Relaxed point defects in InS (P-3m1)

Each is one defect in a periodic cell, named by the atoms that it adds and removes. Nearby atoms may have rearranged, and its site needn't be the most stable one. Unless it was free, the lattice is the bulk crystal's, which may come from another functional.

One interstitial S atom (In24S25, charge -2), loosely relaxed in r2SCAN+rVV10:
49
Lattice="7.749 0 -8.1002 -3.8745 6.7109 -8.1002 3.8745 6.7109 8.1002" pbc="T T T"
In 3.741 6.649 -14.919
S 1.984 7.872 -10.723
S 3.819 4.495 -10.609
S 5.805 7.824 -10.514
In -0.08 6.748 -9.728
In 5.796 3.383 -9.478
In 3.801 6.717 -9.412
In 5.846 10.115 -9.428
In 0.144 6.613 -6.8
In 5.886 3.358 -6.704
In 1.906 9.987 -6.687
In 1.942 3.401 -6.619
In 3.838 6.653 -6.619
In 7.807 6.701 -6.626
In 5.784 10.113 -6.636
S 7.776 2.246 -5.578
S 3.929 2.251 -5.572
S -1.957 5.604 -5.573
S -0.002 8.921 -5.551
S 5.84 5.591 -5.513
S 3.875 8.912 -5.507
S 7.724 8.965 -5.516
S 2.016 5.535 -5.305
S 5.74 12.262 -5.343
S 1.925 1.117 -3.226
S -0.071 4.493 -2.626
S 3.972 4.478 -2.595
S 9.629 7.902 -2.608
S 0.008 11.118 -2.625
S 3.827 11.1 -2.602
S 7.784 4.504 -2.513
S 1.938 7.773 -2.512
S 5.805 7.832 -2.411
In 1.941 3.266 -1.63
In 5.846 3.343 -1.363
In 1.906 10.037 -1.376
In 0.02 6.646 -1.318
In 3.851 6.642 -1.305
In 7.812 6.731 -1.317
In 5.756 10.118 -1.304
S 1.973 1.125 -0.138
In 1.961 3.518 1.293
In 1.89 10.124 1.399
In 3.826 6.689 1.481
In 7.786 6.675 1.467
S 5.805 5.536 2.532
S 3.825 8.982 2.533
S 1.94 5.679 2.784
In 3.959 6.768 6.472

One interstitial S atom (In24S25, charge -4, atomic moments summing to 1.1 μB), relaxed in r2SCAN+rVV10:
49
Lattice="7.749 0 -8.1002 -3.8745 6.7109 -8.1002 3.8745 6.7109 8.1002" pbc="T T T"
In 3.814 6.597 -14.768
S 5.703 7.63 -11.161
S 1.806 7.796 -10.818
S 3.767 4.352 -10.686
In 3.904 6.755 -9.799
In 5.781 3.291 -9.582
In -0.072 6.66 -9.589
In 5.528 11.104 -9.063
S 6.115 8.881 -8.064
In 4.026 6.799 -7.027
In 7.999 6.792 -6.918
In 2 10.052 -6.934
In 1.983 3.247 -6.828
In 5.815 3.368 -6.8
In 0.03 6.603 -6.821
S 2.035 5.535 -5.783
S 5.896 5.664 -5.767
S 0.034 8.888 -5.757
In 5.912 9.799 -5.792
S -1.888 5.426 -5.697
S 3.894 2.242 -5.612
S 7.733 2.216 -5.605
S 3.621 8.809 -5.491
S 5.903 12.198 -5.234
S 8.035 8.753 -5.077
S -0.057 4.219 -2.855
S 7.591 4.497 -2.872
S 5.455 7.946 -2.946
S 3.752 4.445 -2.662
S 1.876 1.062 -2.629
S 1.68 7.723 -2.648
S -0.119 11.187 -2.639
S 9.622 7.713 -2.508
S 3.66 11.102 -2.547
In 5.795 3.358 -1.62
In -0.368 6.504 -1.599
In 3.698 6.726 -1.555
In 7.324 6.765 -1.607
In 1.816 3.313 -1.502
In 5.652 9.986 -1.492
In 1.607 9.909 -1.411
In 8.106 6.642 1.121
In 3.941 6.594 1.226
In 1.914 3.296 1.293
In 1.857 9.804 1.354
S 5.986 5.572 2.293
S 3.945 8.809 2.426
S 2.106 5.439 2.524
In 3.825 6.642 6.74

One interstitial S atom (In24S25, charge -1, atomic moments summing to 0.5 μB), relaxed in r2SCAN+rVV10:
49
Lattice="7.749 0 -8.1002 -3.8745 6.7109 -8.1002 3.8745 6.7109 8.1002" pbc="T T T"
In 3.952 6.812 -14.883
S 2.055 7.891 -10.903
S 3.797 4.445 -10.669
S 5.791 7.826 -10.586
In -0.057 6.703 -10.401
In 5.825 3.385 -9.548
In 3.794 6.687 -9.534
In 5.754 10.106 -9.497
S -0.432 7.449 -8.124
In 5.88 3.374 -6.765
In 1.894 3.361 -6.708
In 3.831 6.726 -6.746
In 5.76 10.104 -6.721
In 7.75 6.706 -6.645
In 1.804 9.998 -6.637
In -0.028 6.756 -5.832
S 3.893 2.247 -5.635
S 7.831 2.312 -5.592
S 5.764 5.6 -5.566
S 3.854 8.929 -5.554
S 7.697 8.986 -5.565
S 5.815 12.363 -5.606
S 2.052 5.52 -5.402
S -2.124 5.544 -5.339
S 0.044 9.097 -5.053
S 1.778 1.14 -3.078
S -0.081 4.574 -2.673
S 3.846 10.997 -2.723
S 9.625 7.858 -2.595
S 3.767 4.381 -2.479
S 7.637 4.428 -2.528
S 1.919 7.814 -2.461
S 5.732 7.776 -2.527
S -0.046 11.256 -2.515
In 1.745 3.16 -1.371
In 7.722 6.686 -1.442
In 5.771 10.028 -1.39
In 1.877 10.111 -1.389
In 5.67 3.241 -1.317
In 3.823 6.604 -1.311
In -0.023 6.671 -1.324
In 7.737 6.708 1.32
In 2.138 3.469 1.428
In 1.89 10.137 1.392
In 3.806 6.684 1.472
S 5.827 5.591 2.534
S 3.813 8.999 2.534
S 1.882 5.709 2.757
In 3.947 6.873 6.632

One interstitial S atom (In24S25, charge -3, atomic moments summing to 0.5 μB), relaxed in r2SCAN+rVV10:
49
Lattice="7.749 0 -8.1002 -3.8745 6.7109 -8.1002 3.8745 6.7109 8.1002" pbc="T T T"
In 3.915 6.63 -14.834
S 5.712 7.611 -11.174
S 1.819 7.801 -10.791
S 3.734 4.381 -10.734
In 3.918 6.761 -9.785
In 5.782 3.37 -9.645
In -0.052 6.644 -9.57
In 5.642 11.105 -9.144
S 6.072 8.876 -8.136
In 4.003 6.78 -7.002
In 5.833 3.39 -6.859
In 7.96 6.802 -6.909
In 1.979 9.985 -6.858
In 1.955 3.262 -6.8
In 0.025 6.576 -6.794
In 5.875 9.899 -5.925
S 5.877 5.642 -5.76
S 3.926 2.149 -5.719
S -1.906 5.402 -5.675
S 2.035 5.526 -5.726
S 0.011 8.856 -5.71
S 7.704 2.207 -5.623
S 5.803 12.351 -5.459
S 3.677 8.802 -5.436
S 7.922 8.81 -5.092
S -0.013 4.245 -2.857
S 7.56 4.519 -2.821
S 5.55 7.844 -2.753
S -0.029 11.192 -2.718
S 1.922 1.072 -2.638
S 3.783 4.419 -2.623
S 1.735 7.719 -2.638
S 9.672 7.777 -2.584
S 3.714 11.095 -2.568
In -0.335 6.533 -1.607
In 7.543 6.766 -1.633
In 1.831 3.304 -1.476
In 5.803 3.329 -1.549
In 3.681 6.671 -1.485
In 5.675 10.002 -1.462
In 1.661 9.922 -1.428
In 7.804 6.59 1.133
In 1.908 3.299 1.321
In 3.846 6.59 1.296
In 1.828 9.785 1.351
S 5.876 5.514 2.388
S 3.918 8.821 2.459
S 2.028 5.439 2.581
In 3.855 6.645 6.678

In in place of one S atom (In25S23, charge +1), relaxed in r2SCAN+rVV10:
48
Lattice="7.749 0 -8.1002 -3.8745 6.7109 -8.1002 3.8745 6.7109 8.1002" pbc="T T T"
In 4.228 6.945 -14.885
S 5.674 7.917 -10.727
S 3.927 4.471 -10.556
S 2.001 7.872 -10.624
In -0.058 6.683 -9.54
In 5.88 3.324 -9.403
In 3.892 6.698 -9.387
In 5.887 10.104 -9.414
In 7.697 6.701 -6.774
In 1.842 3.309 -6.715
In 0.071 6.665 -6.717
In 5.702 3.449 -6.553
In 3.846 6.818 -6.618
In 1.926 10.088 -6.619
In 5.92 10.188 -6.624
S -1.841 5.498 -5.571
S 6.009 12.53 -5.625
S 3.758 2.229 -5.52
S 1.961 5.549 -5.529
S 5.775 5.732 -5.481
S 0.054 8.872 -5.508
S 7.794 8.912 -5.543
S 3.926 9.075 -5.506
In 7.421 2.445 -4.453
S 1.967 1.077 -2.708
S -0.017 11.15 -2.659
S -0.01 4.442 -2.571
S 3.929 4.453 -2.641
S 1.938 7.803 -2.642
S 5.804 7.842 -2.585
S 3.896 11.185 -2.631
S 7.754 4.423 -2.5
S 9.695 7.843 -2.546
In 1.987 3.3 -1.494
In -0.019 6.72 -1.498
In 1.937 10.052 -1.479
In 3.862 6.683 -1.439
In 7.737 6.776 -1.391
In 5.788 10.069 -1.393
In 5.75 3.395 -1.278
In 1.887 2.905 1.283
In 1.944 10.011 1.32
In 3.811 6.591 1.358
In 7.77 6.718 1.411
S 1.812 5.313 2.347
S 3.811 8.832 2.535
S 5.805 5.614 2.572
In 3.924 6.672 6.635

In in place of one S atom (In25S23, charge +3), relaxed in r2SCAN+rVV10:
48
Lattice="7.749 0 -8.1002 -3.8745 6.7109 -8.1002 3.8745 6.7109 8.1002" pbc="T T T"
In 3.875 6.56 -14.997
S 3.857 4.511 -10.649
S 2.035 7.874 -10.631
S 5.712 7.891 -10.614
In 5.849 3.339 -9.714
In -0.019 6.667 -9.539
In 3.875 6.662 -9.334
In 5.846 10.099 -9.323
In 5.728 3.409 -6.898
In 1.923 3.356 -6.704
In 0.017 6.721 -6.722
In 7.726 6.723 -6.717
In 3.861 6.711 -6.554
In 1.934 10.076 -6.567
In 5.816 10.056 -6.542
S 3.949 2.23 -5.6
S -1.968 5.635 -5.579
S 5.855 5.507 -5.528
S 1.896 5.578 -5.497
S -0.099 8.949 -5.523
S 7.782 8.92 -5.487
S 5.856 12.386 -5.517
S 3.861 8.953 -5.408
In 7.765 2.232 -4.327
S 1.979 1.095 -2.693
S 0.003 4.517 -2.699
S 9.652 7.798 -2.691
S 3.927 4.473 -2.567
S 1.935 7.84 -2.605
S 5.802 7.822 -2.618
S 3.884 11.172 -2.607
S 7.75 4.359 -2.523
S -0.026 11.138 -2.54
In 1.92 3.339 -1.617
In 0.042 6.709 -1.438
In 3.871 6.732 -1.407
In 7.723 6.745 -1.444
In 5.795 10.042 -1.401
In 1.963 10.056 -1.393
In 5.766 3.366 -1.246
In 2.052 3.424 1.196
In 3.886 6.727 1.39
In 7.747 6.677 1.371
In 1.959 10.032 1.406
S 1.909 5.535 2.516
S 5.815 5.629 2.599
S 3.891 8.933 2.602
In 3.878 6.738 6.494

In in place of one S atom (In25S23, charge -1), loosely relaxed in r2SCAN+rVV10:
48
Lattice="7.749 0 -8.1002 -3.8745 6.7109 -8.1002 3.8745 6.7109 8.1002" pbc="T T T"
In 3.9 6.628 -14.53
S 5.751 7.853 -10.781
S 3.946 4.443 -10.675
S 1.953 7.847 -10.746
In 5.842 10.08 -9.558
In -0.03 6.715 -9.526
In 3.861 6.683 -9.545
In 5.807 3.358 -9.239
In 1.873 3.356 -6.798
In 3.828 6.737 -6.772
In 5.808 10.002 -6.785
In 1.987 10.081 -6.784
In 0.013 6.708 -6.725
In 7.721 6.724 -6.735
In 5.733 3.369 -6.373
S 1.956 5.564 -5.593
S 3.879 8.943 -5.598
S 7.755 8.969 -5.593
S 3.645 2.168 -5.534
S -1.782 5.424 -5.527
S 5.735 5.78 -5.525
S 0.212 8.911 -5.534
S 5.693 12.133 -5.543
In 7.776 2.226 -4.957
S 7.759 4.447 -2.658
S 3.85 4.456 -2.618
S 1.931 7.801 -2.622
S 5.843 7.841 -2.628
S -0.005 11.235 -2.613
S 3.86 11.198 -2.624
S 1.883 1.153 -2.464
S 0.005 4.402 -2.433
S 9.749 7.862 -2.432
In 5.794 3.381 -1.455
In 3.901 6.702 -1.477
In 1.915 10.058 -1.479
In 5.82 10.086 -1.474
In -0.014 6.695 -1.444
In 7.768 6.723 -1.421
In 1.994 3.371 -1.188
In 3.91 6.759 1.3
In 1.954 10.012 1.304
In 7.739 6.676 1.38
In 2.007 3.389 1.658
S 5.772 5.572 2.506
S 1.993 5.799 2.534
S 3.87 8.948 2.516
In 3.893 6.674 6.922

In in place of one S atom (In25S23, charge -3), relaxed in r2SCAN+rVV10:
48
Lattice="7.749 0 -8.1002 -3.8745 6.7109 -8.1002 3.8745 6.7109 8.1002" pbc="T T T"
In 3.859 6.972 -14.674
S 3.806 4.526 -10.836
S 1.87 7.839 -10.596
S 5.855 7.754 -10.618
In 3.846 6.649 -9.521
In 5.883 10.059 -9.542
In 5.741 3.437 -9.408
In -0.116 6.717 -9.441
In 1.942 3.363 -6.781
In 5.82 10.046 -6.771
In -0.072 6.705 -6.661
In 3.87 6.683 -6.747
In 7.785 6.666 -6.685
In 1.929 10.073 -6.73
In 6.054 3.218 -6.583
S 3.779 2.268 -5.557
S 1.931 5.579 -5.587
S 5.787 5.673 -5.575
S 3.882 8.936 -5.615
S 7.748 8.945 -5.586
S 5.739 12.211 -5.599
S -1.932 5.476 -5.537
S 0.115 8.923 -5.534
In 7.735 2.222 -4.547
S 3.955 4.506 -2.706
S -0.004 11.103 -2.74
S 1.965 7.789 -2.586
S 5.843 7.872 -2.596
S 3.827 11.2 -2.574
S 1.884 1.113 -2.549
S 0.057 4.416 -2.532
S 7.782 4.531 -2.512
S 9.715 7.885 -2.545
In 3.929 6.681 -1.456
In 1.882 10.05 -1.459
In 5.827 10.125 -1.462
In 5.784 3.417 -1.4
In 0.075 6.609 -1.361
In 7.802 6.817 -1.363
In 2.056 3.362 -1.276
In 3.885 6.699 1.326
In 1.918 10.061 1.326
In 7.753 6.756 1.414
In 1.719 3.198 1.56
S 5.802 5.594 2.529
S 3.875 8.947 2.46
S 2.016 5.667 2.551
In 3.851 6.609 6.793

In in place of one S atom (In25S23, charge +2, atomic moments summing to 0.6 μB), relaxed in r2SCAN+rVV10:
48
Lattice="7.749 0 -8.1002 -3.8745 6.7109 -8.1002 3.8745 6.7109 8.1002" pbc="T T T"
In 4.09 6.833 -14.968
S 5.663 7.92 -10.696
S 3.897 4.494 -10.585
S 1.999 7.878 -10.587
In 5.878 3.325 -9.567
In -0.052 6.673 -9.522
In 5.868 10.098 -9.361
In 3.887 6.689 -9.348
In 7.719 6.707 -6.769
In 1.899 3.327 -6.698
In 5.75 3.411 -6.728
In 0.038 6.68 -6.704
In 3.864 6.76 -6.572
In 1.918 10.071 -6.557
In 5.885 10.131 -6.575
S -1.913 5.561 -5.574
S 5.975 12.481 -5.599
S 3.881 2.238 -5.54
S 1.934 5.561 -5.503
S 5.835 5.606 -5.505
S -0.045 8.896 -5.504
S 7.798 8.899 -5.519
S 3.906 9.014 -5.448
In 7.525 2.391 -4.344
S 1.98 1.079 -2.726
S -0.011 4.485 -2.662
S 3.94 4.468 -2.609
S 1.934 7.824 -2.633
S 5.803 7.843 -2.601
S 9.661 7.819 -2.63
S -0.025 11.13 -2.611
S 3.895 11.181 -2.611
S 7.74 4.412 -2.464
In 1.952 3.32 -1.6
In -0.008 6.727 -1.496
In 3.866 6.713 -1.426
In 7.721 6.779 -1.396
In 1.95 10.053 -1.438
In 5.793 10.058 -1.385
In 5.741 3.39 -1.223
In 1.922 3.085 1.201
In 3.849 6.64 1.367
In 7.772 6.702 1.407
In 1.954 10.021 1.361
S 1.854 5.375 2.378
S 5.816 5.624 2.594
S 3.858 8.871 2.561
In 3.899 6.703 6.528

In in place of one S atom (In25S23, charge -2, atomic moments summing to 0.6 μB), loosely relaxed in r2SCAN+rVV10:
48
Lattice="7.749 0 -8.1002 -3.8745 6.7109 -8.1002 3.8745 6.7109 8.1002" pbc="T T T"
In 3.885 6.769 -14.576
S 3.896 4.471 -10.745
S 1.917 7.834 -10.694
S 5.813 7.805 -10.717
In 3.863 6.671 -9.551
In 5.858 10.07 -9.566
In -0.062 6.716 -9.484
In 5.784 3.391 -9.303
In 1.902 3.361 -6.79
In 3.844 6.719 -6.774
In 5.816 10.024 -6.791
In 1.957 10.076 -6.778
In -0.028 6.708 -6.691
In 7.751 6.699 -6.705
In 5.854 3.315 -6.451
S 1.949 5.572 -5.594
S 3.879 8.945 -5.62
S 7.75 8.963 -5.592
S 5.707 12.16 -5.565
S 3.691 2.212 -5.53
S -1.84 5.44 -5.521
S 5.749 5.746 -5.543
S 0.175 8.918 -5.532
In 7.749 2.231 -4.758
S 3.89 4.474 -2.665
S 0 11.183 -2.668
S 7.768 4.488 -2.609
S 1.944 7.793 -2.608
S 5.847 7.857 -2.613
S 3.849 11.199 -2.607
S 1.882 1.135 -2.495
S 0.029 4.406 -2.467
S 9.736 7.873 -2.466
In 5.793 3.391 -1.453
In 3.913 6.691 -1.478
In 1.906 10.055 -1.476
In 5.825 10.104 -1.47
In 0.025 6.659 -1.395
In 7.78 6.755 -1.387
In 2.023 3.368 -1.221
In 3.896 6.726 1.304
In 1.935 10.034 1.309
In 7.738 6.714 1.405
In 1.886 3.309 1.625
S 5.779 5.574 2.513
S 3.868 8.944 2.483
S 2.005 5.749 2.55
In 3.879 6.647 6.875

S in place of one In atom (In23S25, charge +1), loosely relaxed in r2SCAN+rVV10:
48
Lattice="7.749 0 -8.1002 -3.8745 6.7109 -8.1002 3.8745 6.7109 8.1002" pbc="T T T"
S 3.54 6.908 -15.196
S 3.777 4.521 -10.698
S 5.779 7.813 -10.698
S 1.866 7.809 -10.577
In 5.75 3.439 -9.604
In 3.853 6.724 -9.462
In 5.747 10.03 -9.543
In 0.028 6.661 -9.24
In 5.722 3.365 -6.824
In 5.923 9.954 -6.786
In 3.931 6.716 -6.654
In 7.79 6.667 -6.71
In 1.991 10.046 -6.65
In 1.934 3.359 -6.63
In -0.055 6.62 -6.439
S 7.678 1.89 -5.92
S 6.088 12.533 -5.929
S 3.912 2.214 -5.527
S 5.875 5.516 -5.531
S 7.766 8.897 -5.498
S 3.98 9.001 -5.498
S 2.045 5.586 -5.447
S 0.06 8.958 -5.421
S -1.842 5.52 -5.223
S 9.521 7.908 -2.72
S 7.708 4.436 -2.607
S 0.021 4.48 -2.576
S 3.898 4.489 -2.566
S 5.734 7.859 -2.575
S 1.929 7.906 -2.498
S 0.018 11.158 -2.455
S 3.861 11.221 -2.473
S 1.991 1.123 -2.421
In 7.654 6.695 -1.482
In 1.95 3.434 -1.399
In -0.013 6.734 -1.406
In 3.843 6.714 -1.365
In 5.784 3.345 -1.346
In 5.796 10.072 -1.335
In 2 10.084 -1.188
In 7.692 6.774 1.298
In 2.11 3.299 1.355
In 3.904 6.669 1.433
In 1.997 10.159 1.617
S 1.942 5.498 2.592
S 5.896 5.588 2.598
S 3.936 8.861 2.654
In 3.746 6.799 6.234

S in place of one In atom (In23S25, charge +3), relaxed in r2SCAN+rVV10:
48
Lattice="7.749 0 -8.1002 -3.8745 6.7109 -8.1002 3.8745 6.7109 8.1002" pbc="T T T"
S 3.872 6.707 -14.524
S 3.883 4.493 -10.562
S 1.958 7.815 -10.557
S 5.795 7.818 -10.56
In 5.858 3.377 -9.494
In 0.007 6.659 -9.491
In 5.769 10.086 -9.491
In 3.88 6.709 -9.347
In 5.751 3.328 -6.716
In 0.006 6.773 -6.713
In 5.864 10.019 -6.713
In 1.9 3.376 -6.637
In 3.871 6.709 -6.552
In 7.743 6.67 -6.632
In 1.976 10.09 -6.628
S 7.759 1.886 -5.507
S 3.873 2.255 -5.47
S -2.25 5.755 -5.505
S 0.014 8.938 -5.471
S 7.736 8.94 -5.465
S 6.113 12.49 -5.511
S 5.843 5.502 -5.446
S 1.84 5.604 -5.448
S 3.937 9.02 -5.443
S 2.088 1.214 -2.674
S 9.551 7.895 -2.663
S 0.013 11.008 -2.668
S 7.724 4.426 -2.585
S -0.025 4.521 -2.587
S 3.935 11.183 -2.588
S 3.874 4.458 -2.535
S 1.93 7.838 -2.54
S 5.829 7.83 -2.538
In 1.887 3.411 -1.419
In 7.733 6.637 -1.422
In 3.877 6.71 -1.429
In 2.019 10.082 -1.421
In 5.793 3.351 -1.325
In 0.013 6.732 -1.327
In 5.833 10.045 -1.33
In 3.868 6.712 1.346
In 2.023 3.308 1.374
In 7.735 6.817 1.37
In 1.85 10.012 1.372
S 1.968 5.527 2.603
S 5.845 5.662 2.61
S 3.8 8.952 2.602
In 3.893 6.703 5.324

S in place of one In atom (In23S25, charge -1), loosely relaxed in r2SCAN+rVV10:
48
Lattice="7.749 0 -8.1002 -3.8745 6.7109 -8.1002 3.8745 6.7109 8.1002" pbc="T T T"
S 3.838 4.508 -10.726
S 1.935 7.856 -10.627
S 5.827 7.944 -10.604
In 5.791 3.383 -9.623
In 3.898 6.728 -9.525
In 0.033 6.705 -9.389
In 5.8 10.129 -9.281
S 7.35 0.351 -7.366
In 5.766 3.347 -6.849
In 1.944 3.294 -6.694
In 3.881 6.649 -6.734
In 7.755 6.684 -6.723
In 1.959 10.021 -6.657
In -0.102 6.613 -6.582
In 5.803 10.145 -6.479
S 7.756 1.918 -6.082
S 3.932 2.216 -5.574
S 5.84 5.52 -5.572
S 1.972 5.538 -5.55
S 3.847 8.828 -5.506
S -0.004 8.924 -5.516
S 7.743 8.862 -5.48
S -1.881 5.573 -5.315
S 5.625 12.163 -5.159
S 2.101 1.172 -2.677
S 9.577 7.869 -2.719
S 0.039 4.501 -2.607
S 3.957 4.543 -2.61
S 7.787 4.463 -2.516
S 5.846 7.825 -2.514
S 1.94 7.919 -2.497
S 3.82 11.173 -2.46
S 0.005 11.26 -2.36
In 2.014 3.411 -1.513
In 5.83 3.38 -1.351
In 0.005 6.74 -1.408
In 3.877 6.749 -1.377
In 5.82 10.083 -1.384
In 7.782 6.701 -1.302
In 1.944 10.105 -1.164
In 2.063 3.288 1.246
In 3.865 6.653 1.405
In 7.915 6.6 1.507
In 1.923 10.163 1.62
S 1.906 5.462 2.522
S 5.783 5.556 2.561
S 3.91 8.866 2.595
In 3.91 6.959 6.383

S in place of one In atom (In23S25, charge -3), relaxed in r2SCAN+rVV10:
48
Lattice="7.749 0 -8.1002 -3.8745 6.7109 -8.1002 3.8745 6.7109 8.1002" pbc="T T T"
S 3.902 4.446 -10.664
S 1.906 7.824 -10.647
S 5.842 7.869 -10.632
In 3.881 6.704 -9.556
In -0.049 6.706 -9.451
In 5.856 3.305 -9.43
In 5.829 10.092 -9.381
S 7.831 0.756 -7.638
In 3.862 6.675 -6.781
In 6.001 3.128 -6.657
In 1.973 3.314 -6.708
In -0.219 6.598 -6.659
In 7.748 6.645 -6.679
In 1.862 10.002 -6.717
In 5.806 10.165 -6.589
S 1.926 5.575 -5.625
S 5.76 5.57 -5.622
S -0.043 8.866 -5.55
S 3.82 8.887 -5.593
S 3.906 2.227 -5.54
S 7.713 8.883 -5.529
S -1.886 5.49 -5.307
S 5.759 12.214 -5.315
S 7.727 2.628 -5.037
S 2.093 1.181 -2.763
S 9.575 7.882 -2.716
S 3.887 4.487 -2.604
S 0.011 11.137 -2.565
S 0.042 4.445 -2.52
S 5.852 7.824 -2.542
S 1.944 7.858 -2.519
S 3.838 11.147 -2.505
S 7.773 4.55 -2.424
In 5.797 3.367 -1.401
In 0.01 6.694 -1.364
In 3.901 6.704 -1.415
In 5.832 10.069 -1.392
In 1.977 3.312 -1.333
In 7.809 6.783 -1.257
In 1.92 10.076 -1.255
In 1.723 3.024 1.422
In 3.855 6.668 1.354
In 7.914 6.641 1.529
In 1.893 10.147 1.541
S 1.967 5.52 2.468
S 5.786 5.548 2.499
S 3.903 8.891 2.522
In 3.913 6.817 6.311

S in place of one In atom (In23S25, charge +2, atomic moments summing to 0.6 μB), loosely relaxed in r2SCAN+rVV10:
48
Lattice="7.749 0 -8.1002 -3.8745 6.7109 -8.1002 3.8745 6.7109 8.1002" pbc="T T T"
S 3.86 6.707 -14.273
S 3.893 4.485 -10.598
S 1.953 7.817 -10.591
S 5.801 7.827 -10.589
In 5.862 3.388 -9.479
In 0.018 6.657 -9.483
In 5.763 10.08 -9.471
In 3.882 6.707 -9.394
In 5.803 3.335 -6.699
In 1.922 3.364 -6.668
In -0.02 6.721 -6.704
In 7.744 6.698 -6.655
In 1.946 10.073 -6.653
In 5.83 10.065 -6.69
In 3.873 6.709 -6.606
S 7.752 2.119 -5.452
S 3.884 2.25 -5.509
S 5.836 5.547 -5.476
S 1.88 5.592 -5.485
S -0.002 8.924 -5.508
S 3.898 8.99 -5.473
S 7.737 8.957 -5.5
S 5.9 12.376 -5.453
S -2.034 5.639 -5.448
S 2.094 1.212 -2.672
S 9.554 7.898 -2.65
S 0.01 11.007 -2.654
S 7.732 4.445 -2.584
S -0.006 4.51 -2.585
S 1.931 7.848 -2.553
S 5.837 7.828 -2.554
S 3.912 11.176 -2.591
S 3.868 4.452 -2.547
In 3.879 6.711 -1.454
In 1.895 3.403 -1.39
In 7.731 6.646 -1.391
In 2.011 10.077 -1.384
In 5.833 10.053 -1.36
In 5.799 3.352 -1.349
In 0.014 6.732 -1.349
In 3.867 6.71 1.313
In 1.965 3.308 1.4
In 7.753 6.761 1.401
In 1.888 10.064 1.407
S 1.97 5.562 2.581
S 5.8 5.642 2.592
S 3.84 8.924 2.58
In 3.896 6.702 5.315

S in place of one In atom (In23S25, charge -2, atomic moments summing to 0.6 μB), loosely relaxed in r2SCAN+rVV10:
48
Lattice="7.749 0 -8.1002 -3.8745 6.7109 -8.1002 3.8745 6.7109 8.1002" pbc="T T T"
S 3.864 4.48 -10.714
S 1.908 7.829 -10.64
S 5.837 7.89 -10.608
In 5.812 3.348 -9.558
In 3.881 6.708 -9.54
In 0.002 6.695 -9.39
In 5.818 10.118 -9.359
S 7.157 0.354 -7.449
In 5.92 3.228 -6.785
In 3.896 6.646 -6.757
In 1.982 3.312 -6.72
In 7.761 6.693 -6.698
In 1.968 10.053 -6.683
In -0.096 6.637 -6.588
In 5.821 10.172 -6.558
S 3.941 2.214 -5.599
S 1.983 5.549 -5.566
S 5.831 5.531 -5.6
S 3.866 8.844 -5.568
S 7.802 2.208 -5.533
S 0.039 8.939 -5.521
S 7.742 8.901 -5.514
S -1.899 5.59 -5.365
S 5.599 12.12 -5.154
S 9.572 7.888 -2.766
S 2.03 1.16 -2.594
S 0.053 4.476 -2.566
S 3.894 4.479 -2.554
S 7.779 4.457 -2.557
S 5.813 7.815 -2.563
S 1.938 7.883 -2.517
S 0.007 11.186 -2.505
S 3.816 11.163 -2.47
In 5.834 3.358 -1.372
In 0.016 6.711 -1.384
In 3.875 6.722 -1.39
In 7.782 6.712 -1.373
In 5.821 10.063 -1.409
In 1.964 3.367 -1.349
In 1.913 10.086 -1.22
In 1.945 3.299 1.434
In 8.045 6.642 1.416
In 3.905 6.689 1.386
In 1.921 10.186 1.567
S 5.848 5.601 2.492
S 3.925 8.914 2.549
S 1.965 5.578 2.551
In 3.83 6.846 6.425
